Relaxed structures from a DFT study of interstitial H next to interstitial H in Ge (Fd-3m); at the measured lattice

They can include metastable forms, forms that only their symmetry keeps from distorting, and reference structures, such as a clean host or a free molecule. Many lattices were held, and may come from another functional. Learned potentials proposed many of the starting structures, and made any amorphous part.

A supercell with the defect (64 Ge and 2 H atoms), relaxed in r2SCAN:
66
Lattice="-11.3141 0.0001 0 -0.0001 11.3155 0 0 0 -11.3156" pbc="T T T"
H -1.978 6.06 -10.744
Ge -10.605 0.704 -10.606
Ge -4.955 0.711 -10.608
Ge -7.777 3.533 -10.608
Ge -2.125 3.517 -10.605
Ge -10.588 6.365 -10.606
Ge -4.967 6.359 -10.608
Ge -7.781 9.198 -10.606
Ge -2.122 9.218 -10.607
H -2.252 6.715 -10.492
Ge -6.371 2.117 -9.193
Ge -0.702 2.117 -9.193
Ge -3.569 4.92 -9.161
Ge -9.181 4.952 -9.192
Ge -6.368 7.782 -9.197
Ge -0.681 7.802 -9.167
Ge -9.191 10.611 -9.192
Ge -3.538 10.622 -9.191
Ge -7.781 0.704 -7.777
Ge -2.122 0.711 -7.774
Ge -10.605 3.538 -7.782
Ge -4.971 3.517 -7.758
Ge -7.777 6.367 -7.775
Ge -2.123 6.359 -7.763
Ge -10.594 9.209 -7.753
Ge -4.947 9.19 -7.783
Ge -9.192 2.123 -6.367
Ge -3.536 2.117 -6.357
Ge -0.702 4.95 -6.36
Ge -6.37 4.953 -6.358
Ge -9.186 7.782 -6.358
Ge -3.532 7.781 -6.361
Ge -6.361 10.606 -6.369
Ge -0.708 10.617 -6.357
Ge -2.122 3.533 -4.952
Ge -4.954 6.367 -4.952
Ge -10.605 0.706 -4.949
Ge -4.953 0.704 -4.949
Ge -7.781 3.534 -4.948
Ge -10.605 6.364 -4.95
Ge -7.779 9.197 -4.949
Ge -2.125 9.197 -4.949
Ge -6.363 2.123 -3.537
Ge -0.709 2.114 -3.543
Ge -9.19 4.952 -3.539
Ge -3.536 4.952 -3.547
Ge -6.37 7.782 -3.542
Ge -0.706 7.781 -3.544
Ge -9.194 10.607 -3.534
Ge -3.538 10.611 -3.539
Ge -7.78 0.706 -2.124
Ge -2.124 0.703 -2.125
Ge -10.589 3.506 -2.139
Ge -4.948 3.538 -2.124
Ge -7.78 6.364 -2.126
Ge -2.123 6.365 -2.14
Ge -10.608 9.188 -2.121
Ge -4.977 9.21 -2.134
Ge -9.185 2.114 -0.705
Ge -3.536 2.117 -0.713
Ge -6.37 4.95 -0.713
Ge -0.678 4.925 -0.736
Ge -9.185 7.781 -0.708
Ge -3.563 7.802 -0.733
Ge -6.372 10.617 -0.706
Ge -0.702 10.614 -0.713

A supercell with the defect (64 Ge and 2 H atoms), relaxed in HSE06:
66
Lattice="-11.3141 0.0001 0 -0.0001 11.3155 0 0 0 -11.3156" pbc="T T T"
H -1.98 6.061 -10.735
Ge -10.606 0.705 -10.606
Ge -4.954 0.709 -10.608
Ge -7.778 3.533 -10.607
Ge -2.124 3.522 -10.607
Ge -10.593 6.363 -10.607
Ge -4.966 6.362 -10.607
Ge -7.781 9.196 -10.606
Ge -2.122 9.214 -10.607
H -2.254 6.721 -10.483
Ge -6.369 2.118 -9.194
Ge -0.703 2.119 -9.194
Ge -3.564 4.926 -9.166
Ge -9.184 4.951 -9.193
Ge -6.368 7.782 -9.196
Ge -0.682 7.799 -9.17
Ge -9.19 10.611 -9.193
Ge -3.538 10.618 -9.191
Ge -7.78 0.705 -7.778
Ge -2.123 0.709 -7.776
Ge -10.607 3.537 -7.78
Ge -4.967 3.519 -7.763
Ge -7.778 6.365 -7.776
Ge -2.123 6.362 -7.765
Ge -10.595 9.207 -7.756
Ge -4.95 9.191 -7.78
Ge -9.192 2.124 -6.367
Ge -3.535 2.118 -6.36
Ge -6.368 4.952 -6.361
Ge -0.704 4.951 -6.361
Ge -9.187 7.78 -6.36
Ge -3.533 7.782 -6.361
Ge -6.362 10.608 -6.367
Ge -0.707 10.614 -6.36
Ge -10.606 0.705 -4.95
Ge -2.123 3.534 -4.951
Ge -4.953 6.365 -4.951
Ge -4.952 0.705 -4.949
Ge -7.78 3.535 -4.949
Ge -10.606 6.364 -4.949
Ge -7.78 9.195 -4.95
Ge -2.124 9.196 -4.948
Ge -6.362 2.124 -3.537
Ge -0.708 2.115 -3.544
Ge -9.189 4.953 -3.54
Ge -3.536 4.951 -3.544
Ge -6.369 7.78 -3.542
Ge -0.707 7.781 -3.542
Ge -9.194 10.607 -3.535
Ge -3.537 10.611 -3.539
Ge -7.779 0.705 -2.123
Ge -2.124 0.704 -2.124
Ge -10.589 3.506 -2.14
Ge -4.95 3.537 -2.122
Ge -7.781 6.364 -2.124
Ge -2.123 6.363 -2.136
Ge -10.609 9.189 -2.12
Ge -4.974 9.207 -2.134
Ge -9.185 2.115 -0.706
Ge -3.535 2.119 -0.711
Ge -0.676 4.925 -0.738
Ge -6.369 4.951 -0.711
Ge -9.187 7.781 -0.708
Ge -3.559 7.799 -0.732
Ge -6.369 10.614 -0.707
Ge -0.703 10.614 -0.712

A supercell with the defect (64 Ge and 2 H atoms), relaxed in PBEsol:
66
Lattice="-11.3141 0.0001 0 -0.0001 11.3155 0 0 0 -11.3156" pbc="T T T"
H -1.965 6.054 -10.75
Ge -10.606 0.704 -10.605
Ge -4.954 0.709 -10.608
Ge -7.778 3.534 -10.607
Ge -2.125 3.522 -10.606
Ge -10.592 6.363 -10.607
Ge -4.965 6.361 -10.607
Ge -7.782 9.197 -10.605
Ge -2.123 9.215 -10.606
H -2.25 6.739 -10.489
Ge -6.369 2.118 -9.194
Ge -0.703 2.119 -9.194
Ge -3.564 4.926 -9.166
Ge -9.184 4.951 -9.193
Ge -6.368 7.782 -9.197
Ge -0.685 7.797 -9.172
Ge -9.192 10.61 -9.192
Ge -3.539 10.619 -9.19
Ge -7.781 0.705 -7.778
Ge -2.123 0.709 -7.775
Ge -10.608 3.537 -7.78
Ge -4.966 3.519 -7.763
Ge -7.778 6.365 -7.776
Ge -2.124 6.361 -7.767
Ge -10.598 9.204 -7.755
Ge -4.95 9.19 -7.78
Ge -9.192 2.124 -6.367
Ge -3.535 2.118 -6.36
Ge -6.368 4.953 -6.361
Ge -0.704 4.952 -6.361
Ge -9.186 7.781 -6.36
Ge -3.532 7.782 -6.361
Ge -6.362 10.608 -6.367
Ge -0.707 10.614 -6.36
Ge -10.606 0.705 -4.95
Ge -2.123 3.534 -4.952
Ge -4.953 6.365 -4.952
Ge -4.952 0.705 -4.949
Ge -7.781 3.535 -4.949
Ge -10.606 6.364 -4.949
Ge -7.78 9.195 -4.949
Ge -2.125 9.196 -4.948
Ge -6.363 2.124 -3.537
Ge -0.709 2.115 -3.544
Ge -9.191 4.953 -3.539
Ge -3.537 4.951 -3.545
Ge -6.369 7.781 -3.542
Ge -0.707 7.781 -3.542
Ge -9.194 10.607 -3.534
Ge -3.538 10.61 -3.538
Ge -7.779 0.705 -2.124
Ge -2.125 0.704 -2.124
Ge -10.59 3.504 -2.138
Ge -4.95 3.537 -2.122
Ge -7.781 6.364 -2.124
Ge -2.123 6.363 -2.136
Ge -10.609 9.189 -2.12
Ge -4.975 9.204 -2.131
Ge -9.184 2.114 -0.705
Ge -3.535 2.119 -0.712
Ge -0.679 4.926 -0.735
Ge -6.368 4.952 -0.711
Ge -9.187 7.781 -0.707
Ge -3.557 7.797 -0.729
Ge -6.369 10.614 -0.707
Ge -0.703 10.614 -0.711

A supercell with the defect (64 Ge and 2 H atoms), relaxed in RPBE:
66
Lattice="-11.3141 0.0001 0 -0.0001 11.3155 0 0 0 -11.3156" pbc="T T T"
H -1.973 6.06 -10.743
Ge -10.607 0.705 -10.606
Ge -4.953 0.709 -10.608
Ge -7.778 3.535 -10.608
Ge -2.124 3.524 -10.606
Ge -10.592 6.363 -10.607
Ge -4.964 6.362 -10.607
Ge -7.781 9.196 -10.606
Ge -2.123 9.214 -10.607
H -2.251 6.723 -10.489
Ge -6.37 2.117 -9.195
Ge -0.704 2.12 -9.194
Ge -3.569 4.922 -9.162
Ge -9.184 4.951 -9.193
Ge -6.368 7.782 -9.197
Ge -0.681 7.802 -9.168
Ge -9.191 10.611 -9.193
Ge -3.539 10.618 -9.191
Ge -7.781 0.705 -7.778
Ge -2.122 0.709 -7.777
Ge -10.607 3.538 -7.78
Ge -4.97 3.516 -7.76
Ge -7.777 6.365 -7.777
Ge -2.124 6.361 -7.767
Ge -10.594 9.208 -7.753
Ge -4.95 9.19 -7.78
Ge -9.192 2.124 -6.367
Ge -3.534 2.117 -6.359
Ge -6.369 4.953 -6.36
Ge -0.704 4.952 -6.362
Ge -9.186 7.78 -6.359
Ge -3.533 7.782 -6.362
Ge -6.362 10.608 -6.367
Ge -0.708 10.615 -6.359
Ge -10.605 0.705 -4.95
Ge -2.122 3.535 -4.952
Ge -4.952 6.366 -4.952
Ge -4.952 0.705 -4.949
Ge -7.781 3.535 -4.949
Ge -10.606 6.364 -4.949
Ge -7.78 9.196 -4.949
Ge -2.124 9.196 -4.948
Ge -6.362 2.124 -3.536
Ge -0.71 2.114 -3.545
Ge -9.19 4.953 -3.539
Ge -3.536 4.951 -3.544
Ge -6.37 7.78 -3.543
Ge -0.707 7.781 -3.541
Ge -9.194 10.607 -3.534
Ge -3.537 10.611 -3.538
Ge -7.779 0.705 -2.124
Ge -2.124 0.704 -2.123
Ge -10.587 3.502 -2.142
Ge -4.95 3.538 -2.122
Ge -7.781 6.364 -2.123
Ge -2.123 6.363 -2.136
Ge -10.609 9.189 -2.12
Ge -4.977 9.208 -2.135
Ge -9.184 2.113 -0.704
Ge -3.535 2.119 -0.711
Ge -0.674 4.922 -0.74
Ge -6.368 4.952 -0.711
Ge -9.187 7.781 -0.707
Ge -3.561 7.802 -0.733
Ge -6.37 10.615 -0.706
Ge -0.704 10.613 -0.711
